Relaxed structures from a DFT study of these cases:
- MoO2Cl2 adsorbed on a full inhibitor layer of methanethiol (bound by MeSH + OH* → CH3S* + H2O; 4.5 per nm²) on amorphous Al2O3 with 7.2 OH per nm²
- the reaction [CH3S]* + MoO2Cl2 → Cl* + [CH3S]MoO2Cl at a full inhibitor layer of methanethiol (bound by MeSH + OH* → CH3S* + H2O; 4.5 per nm²) on amorphous Al2O3 with 7.2 OH per nm²
- the reaction O-H* + MoO2Cl2 → O-MoO2Cl* + HCl at a full inhibitor layer of methanethiol (bound by MeSH + OH* → CH3S* + H2O; 4.5 per nm²) on amorphous Al2O3 with 7.2 OH per nm²
- MoO2Cl2 adsorbed on a full inhibitor layer of methanethiol (bound by MeSH + OH* → CH3S* + H2O; 4.5 per nm²), less one molecule per cell, on amorphous Al2O3 with 7.2 OH per nm²
- the reaction [CH3S]* + MoO2Cl2 → Cl* + [CH3S]MoO2Cl at a full inhibitor layer of methanethiol (bound by MeSH + OH* → CH3S* + H2O; 4.5 per nm²), less one molecule per cell, on amorphous Al2O3 with 7.2 OH per nm²
- the reaction O-H* + MoO2Cl2 → O-MoO2Cl* + HCl at a full inhibitor layer of methanethiol (bound by MeSH + OH* → CH3S* + H2O; 4.5 per nm²), less one molecule per cell, on amorphous Al2O3 with 7.2 OH per nm²

They can include metastable forms and reference structures, such as a clean host or a free molecule. Learned potentials proposed many of the starting structures, and made any amorphous part.

A slab (Al36C5Cl2H24MoO58S5), relaxed in r2SCAN+rVV10 with the first 52 atoms held:
131
Lattice="10.3634 0 0 -0.0736 10.699 0 0 0 27.5" pbc="T T F"
H 0.559 4.656 6
H 9.607 0.713 6.199
H 5.632 10.403 6.731
O 0.467 5.129 6.829
O 9.748 10.666 6.761
H 9.216 6.821 7.071
O 5.081 10.394 7.52
H 5.85 3.325 7.611
H 1.074 0.032 7.696
O 8.667 6.339 7.703
O 9.895 2.857 7.856
O 7.309 9.059 7.923
O 7.394 1.112 8.008
O 5.21 2.731 8.013
O 2.407 3.369 8.13
Al 9.449 4.684 8.081
Al 1.776 5.05 8.104
O 2.843 6.349 8.106
Al 8.641 10.293 8.097
O 1.708 0.529 8.281
Al 1.059 2.227 8.485
Al 5.694 1.061 8.626
O 7.882 4.029 8.639
O 9.609 8.793 8.656
Al 8.473 2.212 8.85
Al 5.698 9.097 8.78
Al 8.071 7.672 8.858
O 3.776 9.044 9.201
Al 3.864 3.176 9.336
O 0.419 4.942 9.326
O 9.387 0.712 9.424
Al 3.141 7.388 9.432
O 4.031 1.361 9.509
O 6.329 7.542 9.528
Al 2.936 10.63 9.5
O 5.972 10.427 9.972
Al 6.879 4.149 10.114
O 0.801 2.328 10.245
O 5.134 4.168 10.174
Al 10.305 8.272 10.16
O 1.593 7.613 10.329
O 9.011 7.104 10.36
O 7.605 2.534 10.503
O 2.728 4.054 10.619
Al 0.226 0.58 10.739
O 4.096 6.629 10.674
Al 0.954 4.024 10.781
O 1.936 10.629 10.955
O 7.274 5.504 11.122
Al 5.875 6.843 11.183
O 9.971 9.604 11.252
Al 4.009 4.947 11.604
Al 5.883 10.14 11.647
Al 8.899 5.901 11.686
O 10.035 4.488 11.927
Al 8.066 1.869 12.084
Al 1.979 7.244 12.063
O 6.408 8.498 12.16
O 9.757 1.289 12.257
O 6.839 0.686 12.527
O 2.455 5.637 12.565
O 5.235 5.975 12.629
O 4.431 10.555 12.627
O 4.547 3.58 12.742
O 0.311 7.427 12.699
Al 2.581 10.405 12.673
Al 10.076 9.083 12.898
O 2.81 8.528 12.985
O 7.755 3.186 13.219
O 2.342 1.394 13.37
O 8.582 5.896 13.429
O 0.91 10.157 13.535
Al 6.073 3.477 13.748
Al 0.433 1.154 13.757
Al 3.533 2.606 13.825
Al 9.445 4.3 13.823
Al 7.022 8.549 13.897
Al 5.601 0.437 13.997
O 8.792 8.544 13.954
Al 2.162 5.323 14.299
Al 5.158 6.214 14.343
O 0.229 2.87 14.377
Al 9.704 6.913 14.441
O 5.166 2.047 14.5
H 1.18 3.239 14.634
O 0.439 5.472 14.557
O 2.57 3.711 14.742
Al 2.954 8.22 14.745
O 6.834 10.163 14.715
O 6.096 4.808 14.915
O 3.432 6.502 14.884
O 5.993 7.596 14.854
O 9.576 0.789 15.101
O 8.662 3.975 15.525
S 4.093 9.942 15.693
S 0.946 8.275 15.829
Al 8.119 10.638 15.832
H 2.003 0.347 15.946
O 8.597 6.604 15.906
Al 9.332 2.406 15.981
Al 7.494 5.195 16.006
C 2.966 0.384 16.447
H 3.386 1.388 16.406
O 7.773 1.542 16.55
H 8.444 7.389 16.497
H 1.068 6.133 16.979
C 1.291 7.166 17.239
H 6.014 8.541 17.348
H 0.523 0.144 17.491
H 2.843 0.097 17.487
H 7.524 1.733 17.481
H 2.331 7.265 17.547
S 8.359 9.162 17.492
S 0.293 2.549 17.824
Cl 6.473 5.288 17.874
H 0.638 7.48 18.05
C 6.625 9.068 18.076
C 0.367 0.798 18.345
H 6.227 10.066 18.257
H 9.809 0.508 18.839
H 1.195 0.704 19.043
H 6.641 8.517 19.014
O 7.756 2.285 19.085
S 9.697 5.196 19.228
H 9.324 7.484 19.775
H 7.847 6.518 20.006
Mo 8.789 3.235 20.072
C 8.922 6.549 20.166
O 7.805 3.99 21.206
H 9.15 6.454 21.224
Cl 10.214 2.003 21.349

A slab (Al36C4ClH21O56S4), relaxed in r2SCAN+rVV10 with the first 52 atoms held:
122
Lattice="10.3634 0 0 -0.0736 10.699 0 0 0 27.5" pbc="T T F"
H 0.559 4.656 6
H 9.607 0.713 6.199
H 5.632 10.403 6.731
O 0.467 5.129 6.829
O 9.748 10.666 6.761
H 9.216 6.821 7.071
O 5.081 10.394 7.52
H 5.85 3.325 7.611
H 1.074 0.032 7.696
O 8.667 6.339 7.703
O 9.895 2.857 7.856
O 7.309 9.059 7.923
O 7.394 1.112 8.008
O 5.21 2.731 8.013
O 2.407 3.369 8.13
Al 9.449 4.684 8.081
Al 1.776 5.05 8.104
O 2.843 6.349 8.106
Al 8.641 10.293 8.097
O 1.708 0.529 8.281
Al 1.059 2.227 8.485
Al 5.694 1.061 8.626
O 7.882 4.029 8.639
O 9.609 8.793 8.656
Al 8.473 2.212 8.85
Al 5.698 9.097 8.78
Al 8.071 7.672 8.858
O 3.776 9.044 9.201
Al 3.864 3.176 9.336
O 0.419 4.942 9.326
O 9.387 0.712 9.424
Al 3.141 7.388 9.432
O 4.031 1.361 9.509
O 6.329 7.542 9.528
Al 2.936 10.63 9.5
O 5.972 10.427 9.972
Al 6.879 4.149 10.114
O 0.801 2.328 10.245
O 5.134 4.168 10.174
Al 10.305 8.272 10.16
O 1.593 7.613 10.329
O 9.011 7.104 10.36
O 7.605 2.534 10.503
O 2.728 4.054 10.619
Al 0.226 0.58 10.739
O 4.096 6.629 10.674
Al 0.954 4.024 10.781
O 1.936 10.629 10.955
O 7.274 5.504 11.122
Al 5.875 6.843 11.183
O 9.971 9.604 11.252
Al 4.009 4.947 11.604
Al 5.882 10.136 11.649
Al 8.894 5.909 11.683
O 10.033 4.497 11.916
Al 8.058 1.866 12.084
Al 1.973 7.248 12.067
O 6.407 8.496 12.166
O 9.751 1.283 12.252
O 6.844 0.671 12.537
O 2.457 5.642 12.562
O 5.241 5.972 12.636
O 4.433 10.551 12.635
O 4.545 3.583 12.743
O 0.304 7.433 12.699
Al 2.581 10.399 12.681
Al 10.069 9.089 12.901
O 2.802 8.524 13.001
O 7.727 3.197 13.185
O 2.35 1.389 13.367
O 8.58 5.905 13.421
O 0.908 10.155 13.542
Al 6.07 3.498 13.748
Al 0.437 1.155 13.75
Al 3.536 2.605 13.823
Al 9.465 4.307 13.787
Al 7.013 8.561 13.91
Al 5.597 0.445 14
O 8.782 8.555 13.958
O 0.254 2.88 14.312
Al 2.164 5.325 14.296
Al 5.158 6.224 14.349
Al 9.698 6.914 14.439
O 5.172 2.057 14.506
O 0.441 5.476 14.54
H 1.203 3.239 14.59
O 2.579 3.716 14.734
Al 2.927 8.216 14.767
O 6.814 10.173 14.751
O 3.43 6.502 14.892
O 5.982 7.609 14.866
O 6.088 4.817 14.952
O 9.576 0.809 15.093
O 8.681 3.963 15.44
S 4.014 9.971 15.714
Al 8.132 10.661 15.831
O 8.577 6.6 15.904
S 0.911 8.225 15.858
H 1.846 0.224 16.02
Al 9.414 2.444 15.966
Al 7.535 5.147 15.998
H 3.152 1.404 16.341
C 2.828 0.371 16.462
H 8.455 7.384 16.502
O 7.836 1.584 16.555
H 1.065 6.031 16.925
H 7.247 1.903 17.241
C 1.182 7.063 17.249
H 6.079 8.567 17.231
H 2.773 0.146 17.525
S 8.417 9.199 17.492
S 0.488 2.764 17.614
H 2.174 7.223 17.667
Cl 6.863 4.882 17.999
H 0.425 7.293 17.997
C 6.676 8.993 18.035
H 0.372 0.381 18.178
H 6.25 9.944 18.353
C 0.194 1.32 18.7
H 6.693 8.309 18.882
H 9.543 1.316 19.092
H 0.891 1.4 19.533

A slab (Al36C4Cl2H22MoO59S4), relaxed in r2SCAN+rVV10 with the first 52 atoms held:
128
Lattice="10.3634 0 0 -0.0736 10.699 0 0 0 27.5" pbc="T T F"
H 0.559 4.656 6
H 9.607 0.713 6.199
H 5.632 10.403 6.731
O 0.467 5.129 6.829
O 9.748 10.666 6.761
H 9.216 6.821 7.071
O 5.081 10.394 7.52
H 5.85 3.325 7.611
H 1.074 0.032 7.696
O 8.667 6.339 7.703
O 9.895 2.857 7.856
O 7.309 9.059 7.923
O 7.394 1.112 8.008
O 5.21 2.731 8.013
O 2.407 3.369 8.13
Al 9.449 4.684 8.081
Al 1.776 5.05 8.104
O 2.843 6.349 8.106
Al 8.641 10.293 8.097
O 1.708 0.529 8.281
Al 1.059 2.227 8.485
Al 5.694 1.061 8.626
O 7.882 4.029 8.639
O 9.609 8.793 8.656
Al 8.473 2.212 8.85
Al 5.698 9.097 8.78
Al 8.071 7.672 8.858
O 3.776 9.044 9.201
Al 3.864 3.176 9.336
O 0.419 4.942 9.326
O 9.387 0.712 9.424
Al 3.141 7.388 9.432
O 4.031 1.361 9.509
O 6.329 7.542 9.528
Al 2.936 10.63 9.5
O 5.972 10.427 9.972
Al 6.879 4.149 10.114
O 0.801 2.328 10.245
O 5.134 4.168 10.174
Al 10.305 8.272 10.16
O 1.593 7.613 10.329
O 9.011 7.104 10.36
O 7.605 2.534 10.503
O 2.728 4.054 10.619
Al 0.226 0.58 10.739
O 4.096 6.629 10.674
Al 0.954 4.024 10.781
O 1.936 10.629 10.955
O 7.274 5.504 11.122
Al 5.875 6.843 11.183
O 9.971 9.604 11.252
Al 4.009 4.947 11.604
Al 8.883 5.919 11.696
Al 5.907 10.107 11.653
O 10.036 4.527 11.926
Al 1.999 7.239 12.046
Al 8.055 1.86 12.088
O 9.759 1.31 12.223
O 6.415 8.457 12.21
O 6.877 0.62 12.564
O 2.476 5.635 12.561
O 5.227 6.001 12.637
O 4.439 10.518 12.62
O 4.549 3.578 12.743
O 0.337 7.466 12.699
Al 2.58 10.428 12.675
Al 10.111 9.139 12.902
O 2.772 8.543 12.969
O 7.702 3.177 13.181
O 2.341 1.434 13.325
O 8.621 5.98 13.462
O 0.927 10.213 13.544
Al 0.42 1.205 13.731
Al 3.535 2.606 13.826
Al 6.059 3.427 13.777
Al 9.53 4.378 13.815
Al 7.109 8.458 13.919
Al 5.584 0.389 13.982
O 8.86 8.625 13.987
O 0.246 2.921 14.346
Al 2.231 5.317 14.309
Al 5.144 6.169 14.355
Al 9.908 6.99 14.411
O 5.14 1.986 14.485
O 0.518 5.482 14.499
H 1.176 3.267 14.649
Al 2.732 8.227 14.726
O 2.622 3.718 14.775
O 3.449 6.588 14.837
O 6.7 10.011 14.763
O 9.458 0.879 14.944
O 6.002 4.733 14.946
O 6.458 7.184 14.905
O 1.032 7.985 15.29
O 8.61 4.141 15.394
Al 7.524 5.589 15.61
S 3.831 9.905 15.73
Al 8.072 10.696 15.713
Al 9.196 2.521 15.879
O 8.937 6.737 15.931
H 1.649 0.127 16.052
H 0.881 7.972 16.243
O 7.626 1.616 16.301
C 2.619 0.254 16.526
H 2.941 1.292 16.459
H 8.719 7.547 16.456
H 6.887 1.948 16.86
S 8.628 9.397 17.426
S 0.228 2.605 17.599
H 2.478 10.68 17.576
O 5.726 2.703 17.698
H 6.244 8.922 17.683
Cl 3.869 5.65 17.765
S 6.892 5.729 17.888
H 9.132 4.782 18.199
C 7.008 9.403 18.291
H 6.72 10.426 18.53
Mo 5.246 3.972 18.733
C 8.491 5.488 18.727
H 8.98 6.46 18.769
H 9.349 0.979 18.925
C 9.552 2.046 19
H 8.613 2.597 19.052
H 7.133 8.841 19.214
Cl 3.322 3.141 19.68
H 8.281 5.137 19.736
H 10.119 2.242 19.909
O 6.246 3.971 20.093

A slab (Al36C4Cl2H22MoO59S4), relaxed in r2SCAN+rVV10 with the first 52 atoms held:
128
Lattice="10.3634 0 0 -0.0736 10.699 0 0 0 27.5" pbc="T T F"
H 0.559 4.656 6
H 9.607 0.713 6.199
H 5.632 10.403 6.731
O 0.467 5.129 6.829
O 9.748 10.666 6.761
H 9.216 6.821 7.071
O 5.081 10.394 7.52
H 5.85 3.325 7.611
H 1.074 0.032 7.696
O 8.667 6.339 7.703
O 9.895 2.857 7.856
O 7.309 9.059 7.923
O 7.394 1.112 8.008
O 5.21 2.731 8.013
O 2.407 3.369 8.13
Al 9.449 4.684 8.081
Al 1.776 5.05 8.104
O 2.843 6.349 8.106
Al 8.641 10.293 8.097
O 1.708 0.529 8.281
Al 1.059 2.227 8.485
Al 5.694 1.061 8.626
O 7.882 4.029 8.639
O 9.609 8.793 8.656
Al 8.473 2.212 8.85
Al 5.698 9.097 8.78
Al 8.071 7.672 8.858
O 3.776 9.044 9.201
Al 3.864 3.176 9.336
O 0.419 4.942 9.326
O 9.387 0.712 9.424
Al 3.141 7.388 9.432
O 4.031 1.361 9.509
O 6.329 7.542 9.528
Al 2.936 10.63 9.5
O 5.972 10.427 9.972
Al 6.879 4.149 10.114
O 0.801 2.328 10.245
O 5.134 4.168 10.174
Al 10.305 8.272 10.16
O 1.593 7.613 10.329
O 9.011 7.104 10.36
O 7.605 2.534 10.503
O 2.728 4.054 10.619
Al 0.226 0.58 10.739
O 4.096 6.629 10.674
Al 0.954 4.024 10.781
O 1.936 10.629 10.955
O 7.274 5.504 11.122
Al 5.875 6.843 11.183
O 9.971 9.604 11.252
Al 4.009 4.947 11.604
Al 5.903 10.097 11.65
Al 8.879 5.925 11.702
O 10.044 4.535 11.928
Al 8.044 1.851 12.085
Al 1.995 7.243 12.052
O 9.753 1.304 12.228
O 6.421 8.454 12.215
O 6.877 0.6 12.563
O 2.48 5.642 12.563
O 5.229 6 12.634
O 4.434 10.512 12.61
O 4.531 3.575 12.734
O 0.336 7.473 12.705
Al 2.574 10.423 12.684
Al 10.107 9.142 12.902
O 2.768 8.541 12.986
O 7.66 3.167 13.151
O 2.337 1.426 13.324
O 8.642 5.987 13.471
O 0.914 10.213 13.563
Al 0.408 1.207 13.741
Al 3.529 2.6 13.821
Al 6.041 3.429 13.754
Al 9.593 4.393 13.8
Al 7.123 8.472 13.923
Al 5.572 0.387 13.972
O 8.872 8.636 14.009
O 0.277 2.922 14.341
Al 2.249 5.325 14.312
Al 5.169 6.184 14.35
Al 9.919 7.004 14.434
O 5.135 1.985 14.474
O 0.538 5.497 14.507
H 1.22 3.262 14.638
Al 2.744 8.218 14.747
O 2.619 3.718 14.763
O 3.474 6.577 14.85
O 6.687 10.02 14.773
O 6.002 4.732 14.928
O 6.513 7.166 14.884
O 9.427 0.917 14.966
O 8.637 4.135 15.318
O 1.056 7.955 15.334
Al 7.555 5.568 15.565
Al 8.115 0.028 15.731
S 3.804 9.938 15.719
Al 9.2 2.556 15.89
H 1.573 0.015 16.048
O 8.94 6.726 15.963
O 7.588 1.667 16.321
H 1.023 7.659 16.258
H 2.783 1.297 16.368
C 2.541 0.242 16.49
H 8.713 7.533 16.482
H 6.868 2.016 16.858
O 4.973 7.067 17.275
S 8.588 9.448 17.452
H 2.517 0.015 17.553
Cl 4.332 3.417 17.61
S 0.169 2.694 17.65
S 7.002 4.942 17.805
H 6.196 9.055 17.803
Cl 2.24 5.9 17.984
Mo 4.578 5.699 18.203
C 6.987 9.569 18.346
H 6.726 10.616 18.505
H 9.099 5.691 18.63
H 7.91 7.019 18.678
H 9.283 1.039 18.94
C 8.066 5.96 18.862
C 9.468 2.109 19.022
H 8.525 2.654 19.046
H 7.121 9.1 19.319
O 4.901 6.036 19.818
H 10.011 2.309 19.944
H 7.838 5.724 19.9

A slab (Al36C4H22O57S4), relaxed in r2SCAN+rVV10 with the first 52 atoms held:
123
Lattice="10.3634 0 0 -0.0736 10.699 0 0 0 27.5" pbc="T T F"
H 0.559 4.656 6
H 9.607 0.713 6.199
H 5.632 10.403 6.731
O 0.467 5.129 6.829
O 9.748 10.666 6.761
H 9.216 6.821 7.071
O 5.081 10.394 7.52
H 5.85 3.325 7.611
H 1.074 0.032 7.696
O 8.667 6.339 7.703
O 9.895 2.857 7.856
O 7.309 9.059 7.923
O 7.394 1.112 8.008
O 5.21 2.731 8.013
O 2.407 3.369 8.13
Al 9.449 4.684 8.081
Al 1.776 5.05 8.104
O 2.843 6.349 8.106
Al 8.641 10.293 8.097
O 1.708 0.529 8.281
Al 1.059 2.227 8.485
Al 5.694 1.061 8.626
O 7.882 4.029 8.639
O 9.609 8.793 8.656
Al 8.473 2.212 8.85
Al 5.698 9.097 8.78
Al 8.071 7.672 8.858
O 3.776 9.044 9.201
Al 3.864 3.176 9.336
O 0.419 4.942 9.326
O 9.387 0.712 9.424
Al 3.141 7.388 9.432
O 4.031 1.361 9.509
O 6.329 7.542 9.528
Al 2.936 10.63 9.5
O 5.972 10.427 9.972
Al 6.879 4.149 10.114
O 0.801 2.328 10.245
O 5.134 4.168 10.174
Al 10.305 8.272 10.16
O 1.593 7.613 10.329
O 9.011 7.104 10.36
O 7.605 2.534 10.503
O 2.728 4.054 10.619
Al 0.226 0.58 10.739
O 4.096 6.629 10.674
Al 0.954 4.024 10.781
O 1.936 10.629 10.955
O 7.274 5.504 11.122
Al 5.875 6.843 11.183
O 9.971 9.604 11.252
Al 4.009 4.947 11.604
Al 5.894 10.113 11.647
Al 8.891 5.917 11.688
O 10.031 4.502 11.917
Al 1.976 7.229 12.048
Al 8.058 1.875 12.083
O 9.753 1.307 12.239
O 6.422 8.483 12.183
O 6.864 0.649 12.537
O 2.462 5.626 12.561
O 5.228 5.991 12.647
O 4.442 10.529 12.643
O 0.309 7.438 12.682
Al 2.58 10.404 12.687
O 4.546 3.586 12.752
Al 10.091 9.104 12.905
O 2.761 8.52 12.984
O 7.704 3.196 13.178
O 2.353 1.409 13.348
O 8.609 5.947 13.431
O 0.91 10.193 13.534
Al 0.429 1.18 13.733
Al 3.541 2.601 13.83
Al 6.065 3.506 13.768
Al 9.495 4.345 13.789
Al 7.051 8.532 13.926
Al 5.621 0.454 13.956
O 8.822 8.593 13.989
Al 2.193 5.301 14.302
O 0.266 2.889 14.351
Al 5.14 6.245 14.366
Al 9.808 6.942 14.421
O 5.167 2.035 14.507
O 0.478 5.464 14.509
H 1.212 3.243 14.625
Al 2.694 8.184 14.746
O 2.605 3.703 14.773
O 6.745 10.139 14.777
O 3.396 6.538 14.884
O 6.129 7.509 14.916
O 9.514 0.848 15.027
O 6.059 4.818 14.963
O 0.963 7.963 15.278
O 8.672 4.025 15.399
S 3.779 9.873 15.747
Al 8.162 0.016 15.788
Al 9.357 2.486 15.926
Al 7.552 5.265 15.945
O 8.752 6.644 15.921
H 1.584 0.085 16.002
H 0.721 8.293 16.151
C 2.538 0.204 16.51
H 2.845 1.248 16.464
O 7.755 1.643 16.467
H 8.599 7.439 16.481
H 7.133 2.023 17.094
H 6.283 8.512 17.21
S 8.574 9.327 17.459
H 2.355 10.626 17.556
S 0.365 2.65 17.663
S 6.872 4.978 18.031
C 6.86 8.956 18.02
H 6.38 9.865 18.376
H 9.277 5.007 18.506
H 6.935 8.247 18.841
H 9.396 1.046 18.937
C 8.391 5.484 18.927
H 8.515 6.566 18.893
C 9.656 2.098 19.042
H 8.75 2.701 19.098
H 10.225 2.235 19.96
H 8.277 5.176 19.965

A slab (Al36C4H22O57S4), relaxed in r2SCAN+rVV10 with the first 52 atoms held:
123
Lattice="10.3634 0 0 -0.0736 10.699 0 0 0 27.5" pbc="T T F"
H 0.559 4.656 6
H 9.607 0.713 6.199
H 5.632 10.403 6.731
O 0.467 5.129 6.829
O 9.748 10.666 6.761
H 9.216 6.821 7.071
O 5.081 10.394 7.52
H 5.85 3.325 7.611
H 1.074 0.032 7.696
O 8.667 6.339 7.703
O 9.895 2.857 7.856
O 7.309 9.059 7.923
O 7.394 1.112 8.008
O 5.21 2.731 8.013
O 2.407 3.369 8.13
Al 9.449 4.684 8.081
Al 1.776 5.05 8.104
O 2.843 6.349 8.106
Al 8.641 10.293 8.097
O 1.708 0.529 8.281
Al 1.059 2.227 8.485
Al 5.694 1.061 8.626
O 7.882 4.029 8.639
O 9.609 8.793 8.656
Al 8.473 2.212 8.85
Al 5.698 9.097 8.78
Al 8.071 7.672 8.858
O 3.776 9.044 9.201
Al 3.864 3.176 9.336
O 0.419 4.942 9.326
O 9.387 0.712 9.424
Al 3.141 7.388 9.432
O 4.031 1.361 9.509
O 6.329 7.542 9.528
Al 2.936 10.63 9.5
O 5.972 10.427 9.972
Al 6.879 4.149 10.114
O 0.801 2.328 10.245
O 5.134 4.168 10.174
Al 10.305 8.272 10.16
O 1.593 7.613 10.329
O 9.011 7.104 10.36
O 7.605 2.534 10.503
O 2.728 4.054 10.619
Al 0.226 0.58 10.739
O 4.096 6.629 10.674
Al 0.954 4.024 10.781
O 1.936 10.629 10.955
O 7.274 5.504 11.122
Al 5.875 6.843 11.183
O 9.971 9.604 11.252
Al 4.009 4.947 11.604
Al 5.895 10.113 11.647
Al 8.891 5.919 11.689
O 10.031 4.501 11.917
Al 1.974 7.228 12.048
Al 8.057 1.875 12.083
O 9.752 1.306 12.238
O 6.423 8.483 12.183
O 6.863 0.649 12.536
O 2.461 5.625 12.561
O 5.228 5.991 12.647
O 4.441 10.528 12.643
O 0.305 7.435 12.678
Al 2.579 10.402 12.686
O 4.545 3.586 12.751
Al 10.089 9.102 12.905
O 2.758 8.519 12.984
O 7.704 3.197 13.179
O 2.353 1.407 13.347
O 8.608 5.946 13.432
O 0.908 10.191 13.534
Al 0.428 1.18 13.732
Al 3.541 2.6 13.829
Al 6.064 3.507 13.767
Al 9.495 4.346 13.788
Al 7.049 8.532 13.926
Al 5.62 0.455 13.955
O 8.821 8.592 13.991
O 0.267 2.888 14.35
Al 2.192 5.3 14.302
Al 5.139 6.245 14.367
Al 9.805 6.941 14.426
O 5.167 2.035 14.507
O 0.478 5.465 14.51
H 1.214 3.242 14.624
Al 2.69 8.185 14.746
O 2.605 3.702 14.773
O 6.744 10.14 14.776
O 3.392 6.539 14.884
O 6.124 7.512 14.915
O 9.513 0.847 15.027
O 6.058 4.818 14.964
O 0.955 7.965 15.275
O 8.673 4.023 15.398
S 3.774 9.873 15.749
Al 8.159 0.018 15.789
Al 9.357 2.485 15.926
Al 7.55 5.259 15.947
O 8.742 6.641 15.923
H 1.585 0.1 15.999
H 0.692 8.372 16.11
C 2.539 0.211 16.509
H 2.853 1.253 16.464
O 7.753 1.646 16.465
H 8.589 7.436 16.483
H 7.133 2.029 17.092
H 6.267 8.552 17.202
S 8.571 9.328 17.458
H 2.349 10.633 17.555
S 0.363 2.647 17.664
S 6.872 4.959 18.032
C 6.857 8.958 18.022
H 6.394 9.861 18.415
H 9.276 4.987 18.513
H 6.928 8.218 18.816
H 9.405 1.035 18.943
C 8.39 5.465 18.93
H 8.516 6.547 18.894
C 9.65 2.091 19.04
H 8.735 2.682 19.085
H 10.21 2.246 19.961
H 8.273 5.16 19.968

A slab (Al36C4H22O57S4), relaxed in r2SCAN+rVV10 with the first 52 atoms held:
123
Lattice="10.3634 0 0 -0.0736 10.699 0 0 0 27.5" pbc="T T F"
H 0.559 4.656 6
H 9.607 0.713 6.199
H 5.632 10.403 6.731
O 0.467 5.129 6.829
O 9.748 10.666 6.761
H 9.216 6.821 7.071
O 5.081 10.394 7.52
H 5.85 3.325 7.611
H 1.074 0.032 7.696
O 8.667 6.339 7.703
O 9.895 2.857 7.856
O 7.309 9.059 7.923
O 7.394 1.112 8.008
O 5.21 2.731 8.013
O 2.407 3.369 8.13
Al 9.449 4.684 8.081
Al 1.776 5.05 8.104
O 2.843 6.349 8.106
Al 8.641 10.293 8.097
O 1.708 0.529 8.281
Al 1.059 2.227 8.485
Al 5.694 1.061 8.626
O 7.882 4.029 8.639
O 9.609 8.793 8.656
Al 8.473 2.212 8.85
Al 5.698 9.097 8.78
Al 8.071 7.672 8.858
O 3.776 9.044 9.201
Al 3.864 3.176 9.336
O 0.419 4.942 9.326
O 9.387 0.712 9.424
Al 3.141 7.388 9.432
O 4.031 1.361 9.509
O 6.329 7.542 9.528
Al 2.936 10.63 9.5
O 5.972 10.427 9.972
Al 6.879 4.149 10.114
O 0.801 2.328 10.245
O 5.134 4.168 10.174
Al 10.305 8.272 10.16
O 1.593 7.613 10.329
O 9.011 7.104 10.36
O 7.605 2.534 10.503
O 2.728 4.054 10.619
Al 0.226 0.58 10.739
O 4.096 6.629 10.674
Al 0.954 4.024 10.781
O 1.936 10.629 10.955
O 7.274 5.504 11.122
Al 5.875 6.843 11.183
O 9.971 9.604 11.252
Al 4.009 4.947 11.604
Al 8.891 5.923 11.694
Al 5.899 10.115 11.65
O 10.036 4.51 11.917
Al 1.97 7.233 12.049
Al 8.061 1.867 12.085
O 9.761 1.307 12.233
O 6.426 8.486 12.198
O 6.873 0.634 12.553
O 2.469 5.637 12.568
O 5.229 5.992 12.646
O 4.44 10.531 12.64
O 4.545 3.58 12.749
O 0.297 7.435 12.674
Al 2.576 10.411 12.659
Al 10.092 9.104 12.908
O 2.758 8.532 12.975
O 7.709 3.2 13.165
O 2.371 1.403 13.351
O 8.616 5.947 13.441
O 0.917 10.192 13.53
Al 0.446 1.183 13.73
Al 6.07 3.5 13.747
Al 3.555 2.596 13.85
Al 9.51 4.345 13.784
Al 7.059 8.538 13.941
Al 5.609 0.432 13.975
O 8.833 8.606 14.021
O 0.293 2.9 14.319
Al 2.204 5.31 14.309
Al 5.151 6.242 14.365
Al 9.815 6.941 14.444
O 5.194 2.033 14.502
O 0.489 5.47 14.517
H 1.237 3.25 14.604
Al 2.699 8.196 14.734
O 2.623 3.716 14.769
O 6.749 10.145 14.816
O 6.063 4.807 14.949
O 3.406 6.556 14.894
O 6.159 7.488 14.923
O 9.499 0.875 14.984
O 0.963 7.964 15.272
O 8.682 3.991 15.394
S 3.648 10.001 15.692
Al 8.191 0.028 15.79
Al 9.418 2.478 15.924
Al 7.552 5.229 15.929
O 8.739 6.608 15.932
H 0.691 8.567 15.978
H 8.565 7.378 16.515
O 7.865 1.609 16.604
H 5.403 8.671 16.702
H 7.185 2.083 17.094
C 4.634 9.34 17.084
S 8.87 9.308 17.342
S 0.577 2.665 17.524
H 5.074 10.203 17.582
H 3.978 8.827 17.784
S 6.853 4.894 18.008
H 9.252 4.866 18.521
H 9.966 0.839 18.805
H 6.937 8.985 18.776
C 7.838 9.594 18.821
C 8.37 5.363 18.927
H 8.518 6.442 18.89
H 7.582 10.648 18.908
C 10.107 1.906 18.964
H 9.147 2.383 19.164
H 8.426 9.303 19.689
H 0.393 2.053 19.825
H 8.232 5.063 19.964
